Relaxed structures from a DFT study of Li on Mo's site at the coherent twin boundary on (112) in Mo (Im-3m)

They can include metastable forms and reference structures, such as a clean host or a free molecule. Learned potentials proposed many of the starting structures, and made any amorphous part.

A guest at one site (LiMo167), relaxed in r2SCAN with the slip held:
168
Lattice="0 -8.9119 0 8.1861 4.4559 0 0 0 36.1514" pbc="T T T"
Mo 0.905 -6.684 1.241
Mo 3.639 -6.684 1.24
Mo 0.908 -2.228 1.24
Mo 3.634 -2.228 1.24
Mo 6.364 -2.228 1.24
Mo 6.364 2.228 1.241
Mo 0.001 -4.455 2.529
Mo 2.728 -4.456 2.524
Mo 5.459 -4.451 2.524
Mo 0.001 -0.001 2.529
Mo 2.728 0 2.524
Mo 5.459 -0.005 2.524
Mo 1.826 -6.684 3.814
Mo 1.823 -2.228 3.823
Mo 4.55 -2.228 3.822
Mo 7.283 -2.228 3.818
Mo 4.548 2.228 3.825
Mo 7.279 2.228 3.811
Mo 0.92 -4.452 5.093
Mo 3.651 -4.463 5.091
Mo 6.377 -4.457 5.095
Mo 0.92 -0.004 5.093
Mo 3.651 0.007 5.091
Mo 6.377 0.001 5.095
Mo 0 -6.684 6.37
Mo 2.704 -6.684 6.4
Mo 2.717 -2.228 6.387
Mo 5.445 -2.228 6.379
Mo 5.463 2.228 6.386
Mo 8.173 2.228 6.381
Mo 4.551 -4.461 7.628
Mo 1.826 -4.449 7.638
Mo 7.297 -4.433 7.649
Mo 1.826 -0.007 7.638
Mo 4.551 0.005 7.628
Mo 7.297 -0.023 7.649
Li 0.85 -6.684 8.986
Mo 3.643 -6.684 8.986
Mo 0.889 -2.228 8.986
Mo 3.662 -2.228 8.986
Mo 6.303 -2.228 8.986
Mo 6.362 2.228 8.986
Mo 4.551 -4.461 10.344
Mo 1.826 -4.449 10.334
Mo 7.297 -4.433 10.323
Mo 1.826 -0.007 10.334
Mo 4.551 0.005 10.344
Mo 7.297 -0.023 10.323
Mo 0 -6.684 11.602
Mo 2.704 -6.684 11.572
Mo 2.717 -2.228 11.585
Mo 5.445 -2.228 11.593
Mo 5.463 2.228 11.586
Mo 8.173 2.228 11.591
Mo 0.92 -4.452 12.879
Mo 3.651 -4.463 12.881
Mo 6.377 -4.457 12.877
Mo 0.92 -0.004 12.879
Mo 3.651 0.007 12.881
Mo 6.377 0.001 12.877
Mo 1.823 -2.228 14.149
Mo 4.548 2.228 14.147
Mo 1.826 -6.684 14.158
Mo 4.55 -2.228 14.15
Mo 7.283 -2.228 14.154
Mo 7.279 2.228 14.161
Mo 0.001 -4.455 15.443
Mo 2.728 -4.456 15.448
Mo 5.459 -4.451 15.448
Mo 0.001 -0.001 15.443
Mo 2.728 0 15.448
Mo 5.459 -0.005 15.448
Mo 0.905 -6.684 16.731
Mo 3.639 -6.684 16.732
Mo 0.908 -2.228 16.732
Mo 3.634 -2.228 16.732
Mo 6.364 -2.228 16.732
Mo 6.364 2.228 16.731
Mo 1.817 -4.456 18.017
Mo 4.546 -4.456 18.02
Mo 7.275 -4.457 18.021
Mo 1.817 0 18.017
Mo 4.546 0 18.02
Mo 7.275 0.001 18.021
Mo 2.726 -6.684 19.304
Mo 2.727 -2.228 19.305
Mo 5.456 -2.228 19.303
Mo 8.185 -2.228 19.304
Mo 5.455 2.228 19.306
Mo 8.184 2.228 19.304
Mo 0.909 -4.456 20.592
Mo 3.638 -4.456 20.591
Mo 6.366 -4.456 20.592
Mo 0.909 0 20.592
Mo 3.638 0 20.591
Mo 6.366 0 20.592
Mo 1.814 -6.684 21.882
Mo 1.813 -2.228 21.882
Mo 4.542 -2.228 21.882
Mo 7.271 -2.228 21.882
Mo 4.542 2.228 21.882
Mo 7.27 2.228 21.883
Mo 2.719 -4.456 23.163
Mo 5.448 -4.456 23.163
Mo 8.177 -4.455 23.162
Mo 2.719 0.001 23.163
Mo 5.448 0 23.163
Mo 8.177 0 23.162
Mo 0.917 -2.228 24.45
Mo 0.917 -6.684 24.451
Mo 3.645 -6.684 24.451
Mo 3.646 -2.228 24.45
Mo 6.375 -2.228 24.45
Mo 6.374 2.228 24.45
Mo 1.817 -4.455 25.704
Mo 4.546 -4.456 25.704
Mo 7.275 -4.456 25.705
Mo 1.817 0 25.704
Mo 4.546 0 25.704
Mo 7.275 0 25.705
Mo 0.02 -6.684 27.062
Mo 2.75 -6.684 27.062
Mo 0.019 -2.228 27.062
Mo 2.748 -2.228 27.062
Mo 5.477 -2.228 27.062
Mo 5.478 2.228 27.062
Mo 1.817 -4.455 28.419
Mo 4.546 -4.456 28.419
Mo 7.275 -4.456 28.418
Mo 1.817 0 28.419
Mo 4.546 0 28.419
Mo 7.275 0 28.418
Mo 0.917 -6.684 29.673
Mo 3.645 -6.684 29.672
Mo 0.917 -2.228 29.674
Mo 3.646 -2.228 29.673
Mo 6.375 -2.228 29.673
Mo 6.374 2.228 29.673
Mo 2.719 -4.456 30.96
Mo 5.448 -4.456 30.961
Mo 8.177 -4.455 30.961
Mo 2.719 0.001 30.96
Mo 5.448 0 30.961
Mo 8.177 0 30.961
Mo 1.814 -6.684 32.241
Mo 1.813 -2.228 32.241
Mo 4.542 -2.228 32.241
Mo 7.271 -2.228 32.241
Mo 4.542 2.228 32.242
Mo 7.27 2.228 32.24
Mo 0.909 -4.456 33.531
Mo 3.638 -4.456 33.532
Mo 6.366 -4.456 33.531
Mo 0.909 0 33.531
Mo 3.638 0 33.532
Mo 6.366 0 33.531
Mo 2.726 -6.684 34.819
Mo 2.727 -2.228 34.818
Mo 5.456 -2.228 34.82
Mo 8.185 -2.228 34.82
Mo 5.455 2.228 34.817
Mo 8.184 2.228 34.82
Mo 1.817 -4.456 36.106
Mo 4.546 -4.456 36.103
Mo 7.275 -4.457 36.103
Mo 1.817 0 36.106
Mo 4.546 0 36.103
Mo 7.275 0.001 36.103

A guest at one site (LiMo167), relaxed in r2SCAN with the slip held:
168
Lattice="0 -8.9119 0 8.1861 4.4559 0 0 0 36.1514" pbc="T T T"
Mo 0.909 -6.683 1.245
Mo 3.637 -6.685 1.242
Mo 0.909 -2.229 1.245
Mo 3.637 -2.226 1.242
Mo 6.37 -2.232 1.241
Mo 6.37 2.232 1.241
Mo 2.729 -4.456 2.536
Mo 5.457 -4.456 2.534
Mo 0.006 0 2.536
Mo 2.731 0 2.519
Mo 5.449 0 2.54
Mo 8.182 0 2.525
Mo 1.83 -6.677 3.82
Mo 1.83 -2.235 3.82
Mo 4.561 -2.219 3.815
Mo 7.282 -2.224 3.818
Mo 4.561 2.219 3.815
Mo 7.282 2.224 3.818
Mo 0.91 -4.456 5.098
Mo 3.657 -4.456 5.1
Mo 6.374 -4.456 5.1
Mo 0.915 0 5.076
Mo 3.62 0 5.138
Mo 6.396 0 5.104
Mo 0.017 -6.722 6.4
Mo 2.736 -6.666 6.377
Mo 0.017 -2.19 6.4
Mo 2.736 -2.246 6.377
Mo 5.46 -2.226 6.379
Mo 5.46 2.226 6.379
Mo 1.828 -4.456 7.615
Mo 4.585 -4.456 7.643
Mo 7.284 -4.456 7.638
Li 1.863 0 7.592
Mo 4.59 0 7.632
Mo 7.286 0 7.637
Mo 0.889 -6.673 9.002
Mo 3.62 -6.695 8.957
Mo 0.889 -2.239 9.002
Mo 3.62 -2.217 8.957
Mo 6.361 -2.228 8.996
Mo 6.361 2.228 8.996
Mo 1.815 -4.456 10.329
Mo 4.529 -4.456 10.336
Mo 7.275 -4.456 10.344
Mo 1.807 0 10.271
Mo 4.545 0 10.334
Mo 7.277 0 10.344
Mo 2.717 -6.692 11.59
Mo 2.717 -2.22 11.59
Mo 5.444 -2.228 11.592
Mo 8.175 -2.226 11.586
Mo 5.444 2.228 11.592
Mo 8.175 2.226 11.586
Mo 0.918 -4.456 12.876
Mo 3.638 -4.456 12.867
Mo 6.368 -4.456 12.878
Mo 0.913 0 12.856
Mo 3.637 0 12.859
Mo 6.373 0 12.88
Mo 1.823 -6.684 14.152
Mo 1.823 -2.228 14.152
Mo 4.55 -2.226 14.157
Mo 7.281 -2.231 14.153
Mo 4.55 2.226 14.157
Mo 7.281 2.231 14.153
Mo 2.727 -4.456 15.445
Mo 5.453 -4.456 15.444
Mo -0.001 0 15.448
Mo 2.722 0 15.443
Mo 5.453 0 15.441
Mo 8.184 0 15.447
Mo 0.908 -6.684 16.733
Mo 3.637 -6.685 16.732
Mo 0.908 -2.228 16.733
Mo 3.637 -2.227 16.732
Mo 6.367 -2.228 16.734
Mo 6.367 2.228 16.734
Mo 1.821 -4.456 18.018
Mo 4.549 -4.456 18.018
Mo 7.277 -4.456 18.016
Mo 1.822 0 18.017
Mo 4.548 0 18.017
Mo 7.276 0 18.017
Mo 0.003 -6.684 19.303
Mo 2.731 -6.684 19.303
Mo 0.003 -2.228 19.303
Mo 2.731 -2.228 19.303
Mo 5.46 -2.228 19.303
Mo 5.46 2.228 19.303
Mo 0.913 -4.456 20.59
Mo 3.642 -4.456 20.591
Mo 6.371 -4.456 20.592
Mo 0.913 0 20.591
Mo 3.643 0 20.59
Mo 6.371 0 20.591
Mo 1.819 -6.684 21.882
Mo 1.819 -2.228 21.882
Mo 4.547 -2.228 21.882
Mo 7.275 -2.228 21.882
Mo 4.547 2.228 21.882
Mo 7.275 2.228 21.882
Mo 2.724 -4.456 23.162
Mo 5.453 -4.456 23.162
Mo 8.182 -4.456 23.162
Mo 2.724 0 23.162
Mo 5.453 0 23.162
Mo 8.182 0 23.162
Mo 0.921 -6.684 24.45
Mo 3.65 -6.684 24.45
Mo 0.921 -2.228 24.45
Mo 3.65 -2.228 24.45
Mo 6.379 -2.228 24.45
Mo 6.379 2.228 24.45
Mo 1.822 -4.456 25.705
Mo 4.55 -4.456 25.705
Mo 7.279 -4.456 25.704
Mo 1.822 0 25.706
Mo 4.55 0 25.705
Mo 7.279 0 25.706
Mo 0.015 -6.684 27.061
Mo 2.743 -6.684 27.061
Mo 0.015 -2.228 27.061
Mo 2.743 -2.228 27.061
Mo 5.473 -2.228 27.062
Mo 5.473 2.228 27.062
Mo 1.808 -4.456 28.419
Mo 4.537 -4.456 28.42
Mo 7.266 -4.456 28.418
Mo 1.807 0 28.422
Mo 4.539 0 28.419
Mo 7.265 0 28.421
Mo 0.91 -6.684 29.675
Mo 3.639 -6.684 29.674
Mo 0.91 -2.228 29.675
Mo 3.639 -2.228 29.674
Mo 6.367 -2.228 29.674
Mo 6.367 2.228 29.674
Mo 2.713 -4.456 30.963
Mo 5.441 -4.456 30.962
Mo 8.17 -4.456 30.965
Mo 2.714 0 30.962
Mo 5.44 0 30.963
Mo 8.17 0 30.963
Mo 1.809 -6.684 32.242
Mo 1.809 -2.228 32.242
Mo 4.538 -2.229 32.244
Mo 7.265 -2.228 32.242
Mo 4.538 2.229 32.244
Mo 7.265 2.228 32.242
Mo 0.904 -4.456 33.535
Mo 3.633 -4.456 33.533
Mo 6.363 -4.456 33.536
Mo 0.905 0 33.532
Mo 3.631 0 33.535
Mo 6.362 0 33.533
Mo 2.724 -6.685 34.822
Mo 2.724 -2.227 34.822
Mo 5.452 -2.227 34.82
Mo 8.182 -2.227 34.82
Mo 5.452 2.227 34.82
Mo 8.182 2.227 34.82
Mo 1.817 -4.456 36.108
Mo 4.543 -4.456 36.109
Mo 7.271 -4.456 36.107
Mo 1.815 0 36.113
Mo 4.547 0 36.107
Mo 7.271 0 36.11

A guest at one site (LiMo167), relaxed in r2SCAN with the slip held:
168
Lattice="0 -8.9119 0 8.1861 4.4559 0 0 0 36.1514" pbc="T T T"
Mo 0.915 -6.684 1.232
Mo 3.634 -6.684 1.247
Mo 0.911 -2.228 1.246
Mo 3.639 -2.228 1.247
Mo 6.368 2.228 1.238
Mo 6.374 -2.228 1.252
Mo 2.735 -4.463 2.52
Mo 5.454 -4.46 2.524
Mo 0.003 -4.449 2.526
Mo 0.003 -0.006 2.526
Mo 2.735 0.007 2.52
Mo 5.454 0.004 2.524
Mo 1.801 -6.684 3.841
Mo 1.823 -2.228 3.818
Mo 4.543 -2.228 3.819
Mo 7.274 -2.228 3.79
Mo 4.569 2.228 3.821
Mo 7.266 2.228 3.813
Mo 3.641 -4.459 5.088
Mo 0.92 -4.433 5.079
Mo 6.391 -4.423 5.111
Mo 0.92 -0.023 5.079
Mo 3.641 0.003 5.088
Mo 6.391 -0.033 5.111
Mo 2.731 -6.684 6.366
Mo 2.718 -2.228 6.386
Mo 5.418 -2.228 6.376
Li 8.176 -2.228 6.367
Mo 5.434 2.228 6.378
Mo 8.166 2.228 6.373
Mo 1.784 -4.486 7.604
Mo 4.542 -4.456 7.632
Mo 7.257 -4.468 7.643
Mo 1.784 0.03 7.604
Mo 4.542 0 7.632
Mo 7.257 0.012 7.643
Mo 0.912 -6.684 8.983
Mo 3.628 -6.684 8.98
Mo 0.904 -2.228 8.981
Mo 3.613 -2.228 8.982
Mo 6.362 -2.228 8.957
Mo 6.353 2.228 8.975
Mo 1.834 -4.459 10.334
Mo 4.561 -4.455 10.34
Mo 7.294 -4.457 10.339
Mo 1.834 0.003 10.334
Mo 4.561 -0.001 10.34
Mo 7.294 0.001 10.339
Mo 2.727 -6.684 11.59
Mo 2.723 -2.228 11.59
Mo 5.46 -2.228 11.588
Mo 8.181 -2.228 11.584
Mo 5.457 2.228 11.592
Mo 8.185 2.228 11.581
Mo 0.925 -4.458 12.876
Mo 3.653 -4.454 12.876
Mo 6.383 -4.456 12.876
Mo 0.925 0.002 12.876
Mo 3.653 -0.002 12.876
Mo 6.383 0 12.876
Mo 1.825 -6.684 14.155
Mo 1.825 -2.228 14.155
Mo 4.556 -2.228 14.155
Mo 7.285 -2.228 14.155
Mo 4.554 2.228 14.158
Mo 7.284 2.228 14.156
Mo 0 -4.456 15.45
Mo 2.729 -4.455 15.449
Mo 5.457 -4.455 15.448
Mo 0 0 15.45
Mo 2.729 -0.001 15.449
Mo 5.457 -0.001 15.448
Mo 0.909 -6.684 16.734
Mo 3.637 -6.684 16.734
Mo 0.908 -2.228 16.735
Mo 3.637 -2.228 16.735
Mo 6.366 -2.228 16.735
Mo 6.365 2.228 16.735
Mo 1.818 -4.456 18.02
Mo 4.547 -4.456 18.021
Mo 7.275 -4.455 18.02
Mo 1.818 0 18.02
Mo 4.547 0 18.021
Mo 7.275 0 18.02
Mo 2.727 -6.684 19.306
Mo 2.727 -2.228 19.305
Mo 5.455 -2.228 19.306
Mo 8.184 -2.228 19.306
Mo 5.455 2.228 19.305
Mo 8.184 2.228 19.305
Mo 0.907 -4.456 20.592
Mo 3.636 -4.456 20.593
Mo 6.365 -4.456 20.593
Mo 0.907 0 20.592
Mo 3.636 0 20.593
Mo 6.365 0 20.593
Mo 1.81 -6.684 21.884
Mo 1.811 -2.228 21.884
Mo 4.539 -2.228 21.884
Mo 7.268 -2.228 21.884
Mo 4.539 2.228 21.884
Mo 7.268 2.228 21.884
Mo 2.715 -4.456 23.164
Mo 5.444 -4.456 23.164
Mo 8.172 -4.456 23.164
Mo 2.715 0 23.164
Mo 5.444 0 23.164
Mo 8.172 0 23.164
Mo 0.912 -6.684 24.451
Mo 3.64 -6.684 24.451
Mo 0.912 -2.228 24.451
Mo 3.64 -2.228 24.451
Mo 6.369 -2.228 24.451
Mo 6.369 2.228 24.452
Mo 1.81 -4.456 25.706
Mo 4.539 -4.456 25.706
Mo 7.268 -4.456 25.706
Mo 1.81 0 25.706
Mo 4.539 0 25.706
Mo 7.268 0 25.706
Mo 0.008 -6.684 27.062
Mo 2.739 -6.684 27.063
Mo 0.01 -2.228 27.063
Mo 2.738 -2.228 27.062
Mo 5.467 -2.228 27.063
Mo 5.468 2.228 27.064
Mo 1.818 -4.457 28.419
Mo 4.548 -4.455 28.42
Mo 7.276 -4.455 28.42
Mo 1.818 0.001 28.419
Mo 4.548 -0.001 28.42
Mo 7.276 -0.001 28.42
Mo 0.921 -6.684 29.676
Mo 3.648 -6.684 29.676
Mo 0.92 -2.228 29.675
Mo 3.647 -2.228 29.675
Mo 6.377 -2.228 29.677
Mo 6.377 2.228 29.675
Mo 2.726 -4.455 30.964
Mo 5.452 -4.456 30.963
Mo 8.182 -4.457 30.962
Mo 2.726 -0.001 30.964
Mo 5.452 0 30.963
Mo 8.182 0.001 30.962
Mo 1.817 -6.684 32.243
Mo 1.818 -2.228 32.242
Mo 4.549 -2.228 32.245
Mo 7.276 -2.228 32.241
Mo 4.548 2.228 32.242
Mo 7.276 2.228 32.243
Mo 0.916 -4.457 33.534
Mo 3.643 -4.456 33.531
Mo 6.374 -4.457 33.531
Mo 0.916 0.001 33.534
Mo 3.643 0 33.531
Mo 6.374 0.001 33.531
Mo 0.002 -6.684 34.826
Mo 2.737 -6.684 34.822
Mo 0.007 -2.228 34.822
Mo 2.733 -2.228 34.822
Mo 5.461 -2.228 34.82
Mo 5.461 2.228 34.823
Mo 1.825 -4.458 36.106
Mo 4.558 -4.452 36.105
Mo 7.282 -4.456 36.11
Mo 1.825 0.002 36.106
Mo 4.558 -0.004 36.105
Mo 7.282 0 36.11

A guest at one site (LiMo167), relaxed in r2SCAN with the slip held:
168
Lattice="0 -8.9119 0 8.1861 4.4559 0 0 0 36.1514" pbc="T T T"
Li 0.91 -6.684 1.236
Mo 3.659 -6.684 1.232
Mo 0.91 -2.228 1.235
Mo 3.652 -2.228 1.241
Mo 6.348 -2.228 1.235
Mo 6.353 2.228 1.225
Mo 2.71 -4.487 2.501
Mo 5.461 -4.454 2.522
Mo 2.71 0.031 2.501
Mo 5.461 -0.002 2.522
Mo 8.178 0.026 2.522
Mo 8.178 4.43 2.522
Mo 1.826 -6.684 3.821
Mo 1.837 -2.228 3.807
Mo 4.536 -2.228 3.801
Mo 7.306 -2.228 3.773
Mo 4.559 2.228 3.803
Mo 7.281 2.228 3.798
Mo 0.915 -4.452 5.08
Mo 3.649 -4.452 5.083
Mo 6.372 -4.449 5.087
Mo 0.915 -0.004 5.08
Mo 3.649 -0.004 5.083
Mo 6.372 -0.007 5.087
Mo 2.716 -6.684 6.359
Mo 2.722 -2.228 6.371
Mo 5.458 -2.228 6.359
Mo 8.174 -2.228 6.374
Mo 5.452 2.228 6.36
Mo 8.18 2.228 6.363
Mo 1.822 -4.456 7.619
Mo 4.546 -4.458 7.622
Mo 7.278 -4.456 7.624
Mo 1.822 0.001 7.619
Mo 4.546 0.002 7.622
Mo 7.278 0 7.624
Mo 0.902 -6.684 8.978
Mo 3.632 -6.684 8.977
Mo 0.901 -2.228 8.981
Mo 3.63 -2.228 8.978
Mo 6.357 -2.228 8.978
Mo 6.36 2.228 8.981
Mo 1.826 -4.455 10.338
Mo 4.556 -4.456 10.341
Mo 7.284 -4.455 10.339
Mo 1.826 -0.001 10.338
Mo 4.556 0 10.341
Mo 7.284 -0.001 10.339
Mo 2.723 -6.684 11.59
Mo 2.724 -2.228 11.592
Mo 5.452 -2.228 11.592
Mo 8.181 -2.228 11.592
Mo 5.453 2.228 11.591
Mo 8.181 2.228 11.592
Mo 0.921 -4.456 12.879
Mo 3.65 -4.456 12.879
Mo 6.378 -4.456 12.881
Mo 0.921 0 12.879
Mo 3.65 0 12.879
Mo 6.378 0 12.881
Mo 1.825 -6.684 14.159
Mo 1.825 -2.228 14.159
Mo 4.553 -2.228 14.159
Mo 7.282 -2.228 14.159
Mo 4.554 2.228 14.159
Mo 7.282 2.228 14.159
Mo 0 -4.456 15.451
Mo 2.728 -4.456 15.451
Mo 5.457 -4.456 15.451
Mo 0 0 15.451
Mo 2.728 0 15.451
Mo 5.457 0 15.451
Mo 0.909 -6.684 16.738
Mo 3.638 -6.684 16.738
Mo 0.909 -2.228 16.738
Mo 3.637 -2.228 16.738
Mo 6.366 -2.228 16.738
Mo 6.367 2.228 16.738
Mo 1.819 -4.456 18.023
Mo 4.548 -4.456 18.023
Mo 7.277 -4.456 18.023
Mo 1.819 0 18.023
Mo 4.548 0 18.023
Mo 7.277 0 18.023
Mo 0 -6.684 19.308
Mo 2.729 -6.684 19.308
Mo 0 -2.228 19.308
Mo 2.729 -2.228 19.308
Mo 5.457 -2.228 19.308
Mo 5.458 2.228 19.308
Mo 0.91 -4.456 20.596
Mo 3.639 -4.456 20.595
Mo 6.367 -4.456 20.595
Mo 0.91 0 20.596
Mo 3.639 0 20.595
Mo 6.367 0 20.595
Mo 1.813 -6.684 21.887
Mo 1.814 -2.228 21.887
Mo 4.542 -2.228 21.887
Mo 7.271 -2.228 21.887
Mo 4.542 2.228 21.887
Mo 7.271 2.228 21.887
Mo 2.718 -4.456 23.167
Mo 5.447 -4.456 23.166
Mo 8.175 -4.456 23.166
Mo 2.718 0 23.167
Mo 5.447 0 23.166
Mo 8.175 0 23.166
Mo 0.913 -6.684 24.455
Mo 3.643 -6.684 24.454
Mo 0.913 -2.228 24.455
Mo 3.642 -2.228 24.454
Mo 6.371 -2.228 24.454
Mo 6.372 2.228 24.454
Mo 1.812 -4.456 25.709
Mo 4.541 -4.456 25.708
Mo 7.269 -4.456 25.709
Mo 1.812 0 25.709
Mo 4.541 0 25.708
Mo 7.269 0 25.709
Mo 0.008 -6.684 27.066
Mo 2.734 -6.684 27.065
Mo 0.008 -2.228 27.067
Mo 2.737 -2.228 27.066
Mo 5.467 -2.228 27.066
Mo 5.464 2.228 27.065
Mo 1.814 -4.457 28.424
Mo 4.542 -4.457 28.419
Mo 7.272 -4.457 28.422
Mo 1.814 0.001 28.424
Mo 4.542 0.001 28.419
Mo 7.272 0.001 28.422
Mo 0.912 -6.684 29.682
Mo 3.647 -6.684 29.68
Mo 0.917 -2.228 29.679
Mo 3.644 -2.228 29.678
Mo 6.371 -2.228 29.679
Mo 6.372 2.228 29.682
Mo 2.722 -4.457 30.965
Mo 5.453 -4.452 30.966
Mo 8.179 -4.456 30.969
Mo 2.722 0.001 30.965
Mo 5.453 -0.004 30.966
Mo 8.179 0 30.969
Mo 1.819 -6.684 32.239
Mo 7.272 2.228 32.243
Mo 1.815 -2.228 32.252
Mo 4.542 -2.228 32.254
Mo 7.277 -2.228 32.256
Mo 4.537 2.228 32.253
Mo 0.914 -4.45 33.536
Mo 3.645 -4.463 33.53
Mo 6.365 -4.461 33.533
Mo 0.914 -0.006 33.536
Mo 3.645 0.007 33.53
Mo 6.365 0.005 33.533
Mo 2.729 -2.228 34.829
Mo 5.451 -2.228 34.823
Mo 8.184 -2.228 34.801
Mo 5.475 2.228 34.823
Mo 8.174 2.228 34.819
Mo 2.705 -6.684 34.853
Mo 4.545 -4.457 36.098
Mo 1.826 -4.434 36.095
Mo 7.298 -4.423 36.12
Mo 1.826 -0.022 36.095
Mo 4.545 0.002 36.098
Mo 7.298 -0.033 36.12

A guest at one site (LiMo167), relaxed in r2SCAN with the slip held:
168
Lattice="0 -8.9119 0 8.1861 4.4559 0 0 0 36.1514" pbc="T T T"
Mo 0.901 -6.66 1.238
Mo 3.617 -6.716 1.213
Mo 0.901 -2.252 1.238
Mo 3.617 -2.196 1.213
Mo 6.37 -2.229 1.234
Mo 6.37 2.229 1.234
Mo -0.001 -4.456 2.508
Mo 2.741 -4.456 2.516
Mo 5.44 -4.456 2.511
Mo 0.023 0 2.483
Mo 2.727 0 2.533
Mo 5.463 0 2.511
Mo 1.82 -6.68 3.802
Mo 1.82 -2.232 3.802
Mo 4.555 -2.232 3.804
Mo 7.275 -2.234 3.808
Mo 4.555 2.232 3.804
Mo 7.275 2.234 3.808
Mo 0.917 -4.456 5.075
Mo 3.646 -4.456 5.084
Mo 6.382 -4.456 5.074
Mo 0.912 0 5.085
Mo 3.646 0 5.069
Mo 6.376 0 5.074
Mo 2.719 -6.684 6.365
Mo 2.719 -2.228 6.365
Mo 5.445 -2.225 6.37
Mo 8.177 -2.229 6.37
Mo 5.445 2.225 6.37
Mo 8.177 2.229 6.37
Mo 1.822 -4.456 7.623
Mo 4.554 -4.456 7.621
Mo 7.277 -4.456 7.622
Mo 1.828 0 7.615
Mo 4.551 0 7.625
Mo 7.279 0 7.624
Mo 0.901 -6.685 8.981
Mo 3.63 -6.684 8.984
Mo 0.901 -2.227 8.981
Mo 3.63 -2.228 8.984
Mo 6.359 -2.227 8.984
Mo 6.359 2.227 8.984
Mo 1.828 -4.456 10.34
Mo 4.555 -4.456 10.338
Mo 7.283 -4.456 10.34
Mo 1.827 0 10.337
Mo 4.557 0 10.339
Mo 7.287 0 10.34
Mo 2.725 -6.685 11.592
Mo 2.725 -2.227 11.592
Mo 5.454 -2.228 11.594
Mo 8.182 -2.228 11.593
Mo 5.454 2.228 11.594
Mo 8.182 2.228 11.593
Mo 0.922 -4.456 12.881
Mo 3.65 -4.456 12.881
Mo 6.378 -4.456 12.881
Mo 0.922 0 12.881
Mo 3.649 0 12.881
Mo 6.379 0 12.881
Mo 1.825 -6.684 14.16
Mo 1.825 -2.228 14.16
Mo 4.554 -2.228 14.16
Mo 7.283 -2.228 14.16
Mo 4.554 2.228 14.16
Mo 7.283 2.228 14.16
Mo 0 -4.456 15.452
Mo 2.728 -4.456 15.452
Mo 5.457 -4.456 15.452
Mo 0 0 15.452
Mo 2.729 0 15.452
Mo 5.458 0 15.452
Mo 0.91 -6.684 16.739
Mo 3.638 -6.684 16.739
Mo 0.91 -2.228 16.739
Mo 3.638 -2.228 16.739
Mo 6.367 -2.228 16.739
Mo 6.367 2.228 16.739
Mo 1.819 -4.456 18.024
Mo 4.548 -4.456 18.024
Mo 7.276 -4.456 18.024
Mo 1.819 0 18.024
Mo 4.548 0 18.024
Mo 7.277 0 18.024
Mo 0 -6.684 19.309
Mo 2.729 -6.684 19.309
Mo 0 -2.228 19.309
Mo 2.729 -2.228 19.309
Mo 5.458 -2.228 19.309
Mo 5.458 2.228 19.309
Mo 0.91 -4.456 20.596
Mo 3.638 -4.456 20.596
Mo 6.367 -4.456 20.596
Mo 0.91 0 20.596
Mo 3.638 0 20.596
Mo 6.367 0 20.596
Mo 1.813 -6.684 21.888
Mo 1.813 -2.228 21.888
Mo 4.542 -2.228 21.887
Mo 7.27 -2.228 21.887
Mo 4.542 2.228 21.887
Mo 7.27 2.228 21.887
Mo 2.716 -4.456 23.166
Mo 5.445 -4.456 23.166
Mo 8.175 -4.456 23.167
Mo 2.716 0 23.167
Mo 5.446 0 23.167
Mo 8.174 0 23.167
Mo 0.913 -6.685 24.456
Mo 3.642 -6.684 24.455
Mo 0.913 -2.227 24.456
Mo 3.642 -2.228 24.455
Mo 6.37 -2.228 24.454
Mo 6.37 2.228 24.454
Mo 1.81 -4.456 25.708
Mo 4.538 -4.456 25.708
Mo 7.267 -4.456 25.708
Mo 1.812 0 25.711
Mo 4.541 0 25.708
Mo 7.269 0 25.709
Mo 0.009 -6.684 27.064
Mo 2.737 -6.685 27.067
Mo 0.009 -2.228 27.064
Mo 2.737 -2.227 27.067
Mo 5.465 -2.229 27.064
Mo 5.465 2.229 27.064
Mo 1.816 -4.456 28.424
Mo 4.545 -4.456 28.424
Mo 7.273 -4.456 28.422
Mo 1.81 0 28.433
Mo 4.547 0 28.426
Mo 7.271 0 28.427
Mo 0.919 -6.684 29.683
Mo 3.647 -6.685 29.678
Mo 0.919 -2.228 29.683
Mo 3.647 -2.227 29.678
Mo 6.379 -2.23 29.678
Mo 6.379 2.23 29.678
Mo 2.721 -4.456 30.973
Mo 5.448 -4.456 30.974
Mo 8.178 -4.456 30.979
Mo 2.726 0 30.962
Mo 5.443 0 30.973
Mo 8.178 0 30.964
Mo 1.818 -6.68 32.246
Mo 1.818 -2.232 32.246
Mo 4.55 -2.222 32.24
Mo 7.269 -2.224 32.243
Mo 4.55 2.222 32.24
Mo 7.269 2.224 32.243
Mo 0.898 -4.456 33.532
Mo 3.639 -4.456 33.54
Mo 6.362 -4.456 33.537
Mo 0.911 0 33.515
Mo 6.385 0 33.537
Mo 3.615 0 33.565
Mo 0.021 -6.716 34.834
Mo 2.737 -6.66 34.81
Mo 2.737 -2.252 34.81
Mo 0.021 -2.196 34.834
Mo 5.454 -2.227 34.814
Mo 5.454 2.227 34.814
Mo 1.819 -4.456 36.1
Mo 4.562 -4.456 36.106
Mo 7.258 -4.456 36.102
Li 1.819 0 36.1
Mo 4.567 0 36.097
Mo 7.262 0 36.093
